Relaxed surfaces of SnTi3 (Fm-3m)

Miller indices refer to the conventional cell with roughly a = 6.5 Å. A slab's termination, or an adsorbate's site, needn't be the most stable one. Unless it was free, the lattice is the bulk crystal's, which may come from another functional.

A (110) slab (5 Sn and 15 Ti atoms, net moment 10.3 μB), relaxed in r2SCAN:
20
Lattice="4.6648 0 0 0 6.597 0 0 0 24.0295" pbc="T T F"
Sn 0 0 7.197
Ti 0 3.298 7.429
Ti 2.332 1.615 7.467
Ti 2.332 4.982 7.467
Ti 0 1.652 9.642
Ti 0 4.945 9.642
Ti 2.332 0 9.687
Sn 2.332 3.298 9.749
Sn 0 0 12.015
Ti 2.332 1.616 12.015
Ti 0 3.298 12.015
Ti 2.332 4.981 12.015
Ti 2.332 0 14.342
Sn 2.332 3.298 14.281
Ti 0 1.652 14.387
Ti 0 4.945 14.387
Ti 2.332 1.615 16.563
Ti 0 3.298 16.601
Ti 2.332 4.982 16.563
Sn 0 0 16.833

A (100) slab (4 Sn and 12 Ti atoms, net moment 6 μB), relaxed in r2SCAN with the first 8 atoms held:
16
Lattice="4.6648 0 0 0 4.6648 0 0 0 26.2447" pbc="T T F"
Ti 2.332 0 10.648
Ti 0 2.332 10.648
Sn 0 0 12.298
Ti 2.332 2.332 12.298
Ti 2.332 0 13.947
Ti 0 2.332 13.947
Ti 0 0 15.596
Sn 2.332 2.332 15.596
Ti 2.332 0 7.371
Ti 0 2.332 7.371
Ti 0 0 9.046
Sn 2.332 2.332 9.019
Ti 2.332 0 17.252
Ti 0 2.332 17.252
Ti 2.332 2.332 18.797
Sn 0 0 18.853

A (210) slab (14 Sn and 42 Ti atoms, net moment 21.1 μB), relaxed in r2SCAN:
56
Lattice="6.597 0 0 0 14.7513 0 0 0 25.0259" pbc="T T F"
Ti 1.543 2.519 7.626
Ti 5.054 2.519 7.626
Sn 0 0.068 7.987
Ti 3.298 0.042 8.179
Sn 3.298 7.318 8.213
Ti 0 7.503 8.243
Ti 1.648 12.602 8.736
Ti 4.949 12.602 8.736
Ti 1.488 5.17 8.758
Ti 5.109 5.17 8.758
Sn 0 10.35 9.398
Ti 3.298 10.387 9.474
Sn 3.298 3.139 9.749
Ti 0 2.992 9.817
Ti 1.694 0.79 10.243
Ti 4.903 0.79 10.243
Ti 1.617 8.14 10.313
Ti 4.98 8.14 10.313
Ti 0 13.274 10.881
Sn 3.298 13.284 10.941
Sn 0 5.945 11.106
Ti 3.298 5.927 11.095
Ti 1.679 11.048 11.674
Ti 4.918 11.048 11.674
Ti 1.616 3.754 11.906
Ti 4.981 3.754 11.906
Sn 0 1.475 12.513
Ti 3.298 1.475 12.513
Ti 0 8.851 12.513
Sn 3.298 8.851 12.513
Ti 1.616 13.948 13.12
Ti 4.981 13.948 13.12
Ti 1.679 6.654 13.352
Ti 4.918 6.654 13.352
Sn 0 11.757 13.92
Ti 3.298 11.775 13.931
Ti 0 4.427 14.145
Sn 3.298 4.417 14.085
Ti 1.617 9.561 14.713
Ti 4.98 9.561 14.713
Ti 1.694 2.16 14.783
Ti 4.903 2.16 14.783
Ti 0 14.709 15.209
Sn 3.298 14.563 15.277
Ti 3.298 7.315 15.551
Sn 0 7.352 15.628
Ti 1.648 5.1 16.29
Ti 4.949 5.1 16.29
Ti 1.488 12.532 16.268
Ti 5.109 12.532 16.268
Ti 3.298 2.908 16.847
Ti 0 10.198 16.783
Sn 3.298 10.383 16.813
Sn 0 2.883 17.039
Ti 1.543 0.432 17.4
Ti 5.054 0.432 17.4

A (331) slab (7 Sn and 21 Ti atoms, net moment 20.1 μB), relaxed in r2SCAN with the first 10 atoms held:
28
Lattice="4.6648 0 0 2.3324 10.1666 0 0 0 24.9158" pbc="T T F"
Ti 2.332 9.096 10.755
Sn 4.665 7.491 11.134
Ti 2.332 5.886 11.512
Ti 4.665 4.281 11.89
Ti 2.332 2.675 12.269
Sn 4.665 1.07 12.647
Ti 4.665 9.632 13.025
Ti 2.332 8.026 13.404
Ti 4.665 6.421 13.782
Sn 2.332 4.816 14.161
Ti 4.665 3.033 7.568
Ti 2.332 1.481 7.873
Sn 2.332 10.075 8.022
Ti 4.665 8.548 8.482
Ti 2.332 7.007 9.03
Ti 4.665 5.42 9.202
Sn 2.332 3.801 9.53
Ti 4.665 2.143 9.981
Ti 2.332 0.466 10.391
Ti 4.665 3.22 14.515
Ti 2.332 1.625 14.871
Ti 2.332 10.165 15.359
Sn 4.665 8.502 15.727
Ti 2.332 6.907 16.083
Ti 4.665 5.322 16.228
Ti 2.332 3.738 16.779
Ti 2.332 0.717 17.24
Sn 4.665 2.274 17.253
